Relaxed crystal structures

KTi2O2N (P-3m1), relaxed in r2SCAN:
{"group": "P-3m1", "cell": {"a": 3.032, "c": 8.508}, "sites": [["K", "1a", 0, 0, 0], ["O", "2d", "1/3", "2/3", 0.2295], ["Ti", "2d", "2/3", "1/3", 0.3638], ["N", "1b", 0, 0, 0.5]]}

KTi2As2O (P4/mmm), relaxed in r2SCAN:
{"group": "P4/mmm", "cell": {"a": 4.026, "c": 7.468}, "sites": [["K", "1d", 0.5, 0.5, 0.5], ["Ti", "2f", 0, 0.5, 0], ["As", "2g", 0, 0, 0.2346], ["O", "1c", 0.5, 0.5, 0]]}

KTi4As3O2 (P4/mmm), relaxed in r2SCAN:
{"group": "P4/mmm", "cell": {"a": 4.013, "c": 11.172}, "sites": [["K", "1d", 0.5, 0.5, 0.5], ["Ti", "4i", 0, 0.5, 0.163], ["As", "2g", 0, 0, 0.3177], ["As", "1a", 0, 0, 0], ["O", "2h", 0.5, 0.5, 0.1482]]}

KTi4SiO2Te2 (P4/mmm), relaxed in r2SCAN:
{"group": "P4/mmm", "cell": {"a": 4.049, "c": 11.905}, "sites": [["K", "1d", 0.5, 0.5, 0.5], ["Ti", "4i", 0, 0.5, 0.1409], ["Te", "2g", 0, 0, 0.3151], ["Si", "1a", 0, 0, 0], ["O", "2h", 0.5, 0.5, 0.1466]]}

KTi4AsO2Te2 (P4/mmm), relaxed in r2SCAN:
{"group": "P4/mmm", "cell": {"a": 4.072, "c": 11.852}, "sites": [["K", "1d", 0.5, 0.5, 0.5], ["Ti", "4i", 0, 0.5, 0.142], ["Te", "2g", 0, 0, 0.3145], ["As", "1a", 0, 0, 0], ["O", "2h", 0.5, 0.5, 0.1423]]}

CsTi4AsO2Te2 (P4/mmm), relaxed in r2SCAN:
{"group": "P4/mmm", "cell": {"a": 4.087, "c": 12.457}, "sites": [["Cs", "1d", 0.5, 0.5, 0.5], ["Ti", "4i", 0, 0.5, 0.1348], ["Te", "2g", 0, 0, 0.2974], ["As", "1a", 0, 0, 0], ["O", "2h", 0.5, 0.5, 0.1351]]}

KTi4GeO2Te2 (P4/mmm), relaxed in r2SCAN:
{"group": "P4/mmm", "cell": {"a": 4.056, "c": 11.962}, "sites": [["K", "1d", 0.5, 0.5, 0.5], ["Ti", "4i", 0, 0.5, 0.1437], ["Te", "2g", 0, 0, 0.3163], ["Ge", "1a", 0, 0, 0], ["O", "2h", 0.5, 0.5, 0.1481]]}

RbTi4GeO2Te2 (P4/mmm), relaxed in r2SCAN:
{"group": "P4/mmm", "cell": {"a": 4.063, "c": 12.228}, "sites": [["Rb", "1d", 0.5, 0.5, 0.5], ["Ti", "4i", 0, 0.5, 0.1404], ["Te", "2g", 0, 0, 0.3085], ["Ge", "1a", 0, 0, 0], ["O", "2h", 0.5, 0.5, 0.1441]]}

KTi4GeO2Te2 (Amm2), relaxed in r2SCAN:
{"group": "Amm2", "cell": {"a": 4.074, "b": 4.051, "c": 24.64}, "sites": [["Ge", "2a", 0, 0, 0], ["Ti", "2b", 0.5, 0, 0.0693], ["Ti", "2b", 0.5, 0, 0.9298], ["Ti", "2a", 0, 0, 0.5692], ["Ti", "2a", 0, 0, 0.4301], ["O", "2b", 0.5, 0, 0.5723], ["O", "2b", 0.5, 0, 0.4293], ["Te", "2a", 0, 0, 0.1533], ["Te", "2a", 0, 0, 0.8473], ["K", "2b", 0.5, 0, 0.7333]]}

KTi4GeO2Te2 (P4mm), relaxed in r2SCAN:
{"group": "P4mm", "cell": {"a": 4.078, "c": 12.163}, "sites": [["Te", "1a", 0, 0, 0], ["Ti", "2c", 0.5, 0, 0.1876], ["O", "1b", 0.5, 0.5, 0.1636], ["Ge", "1a", 0, 0, 0.3162], ["K", "1b", 0.5, 0.5, 0.48], ["Te", "1a", 0, 0, 0.6663], ["Ti", "2c", 0.5, 0, 0.8295], ["O", "1b", 0.5, 0.5, 0.8377]]}
